Relaxed structures: Fm-3m Ag(100) on P4/mmm TiAlN2(001) [rock salt (100)]

1 cell of Ag(100) on 1 of TiAlN2(001), with [01-1] along [100]; the film is strained by +1.3% and +1.3% in the plane and −1.8% along its normal. The learned potential PET-MAD placed the film on the substrate, for up to three pairs of terminations. DFT then relaxed up to 6 Å on each side of the interface, with the rest of the substrate held and the rest of the film rigid, and the same atoms of each slab alone.

The slab of P4/mmm TiAlN2(001) [rock salt (100)] alone (3 Al, 6 N and 3 Ti atoms), relaxed in r2SCAN+rVV10:
12
Lattice="2.9234 0 0 0 2.9234 0 0 0 24" pbc="T T F"
N 1.457 1.462 6.768
Al 2.923 0.003 6.855
N 2.923 0 8.933
Ti 1.461 1.462 8.927
Al 0 0 11.011
N 1.462 1.462 11.011
N 0 0 13.103
Ti 1.462 1.462 13.097
Al 0 0 15.188
N 1.462 1.462 15.198
Ti 1.462 1.462 17.239
N 0 0 17.276

The strained slab of Fm-3m Ag(100) alone (6 Ag atoms), relaxed in r2SCAN+rVV10:
6
Lattice="2.9234 0 0 0 2.9234 0 0 0 23.04" pbc="T T F"
Ag 0.007 2.903 6.528
Ag 1.469 1.441 8.484
Ag 0.007 2.902 10.492
Ag 1.47 1.44 12.523
Ag 0.005 2.9 14.538
Ag 1.466 1.44 16.506

The interface (6 Ag, 3 Al, 6 N and 3 Ti atoms), relaxed in r2SCAN+rVV10:
18
Lattice="2.9234 0 0 0 2.9234 0 0 0 35.84" pbc="T T F"
N 2.918 2.923 6.524
Ti 1.457 1.46 6.574
Al 0 0 8.581
N 1.46 1.462 8.581
N 0 0 10.66
Ti 1.462 1.462 10.66
N 1.461 1.461 12.741
Al 2.923 0 12.764
N 2.923 2.922 14.835
Ti 1.461 1.461 14.87
N 1.461 1.462 16.942
Al 2.922 2.922 17.023
Ag 1.459 1.421 19.474
Ag 2.921 2.885 21.447
Ag 1.459 1.423 23.458
Ag 2.921 2.885 25.489
Ag 1.456 1.421 27.505
Ag 2.917 2.885 29.473

The slab of P4/mmm TiAlN2(001) [rock salt (100)] alone (3 Al, 6 N and 3 Ti atoms), relaxed in r2SCAN+rVV10:
12
Lattice="2.9234 0 0 0 2.9234 0 0 0 24" pbc="T T F"
Ti 1.457 1.46 6.82
N 2.918 2.923 6.77
Al 0 0 8.827
N 1.46 1.462 8.827
N 0 0 10.906
Ti 1.462 1.462 10.906
Al 0.001 0 13.004
N 1.462 1.462 12.991
Ti 1.462 1.461 15.102
N 0.001 2.923 15.099
Al 0.001 2.923 17.158
N 1.462 1.461 17.266
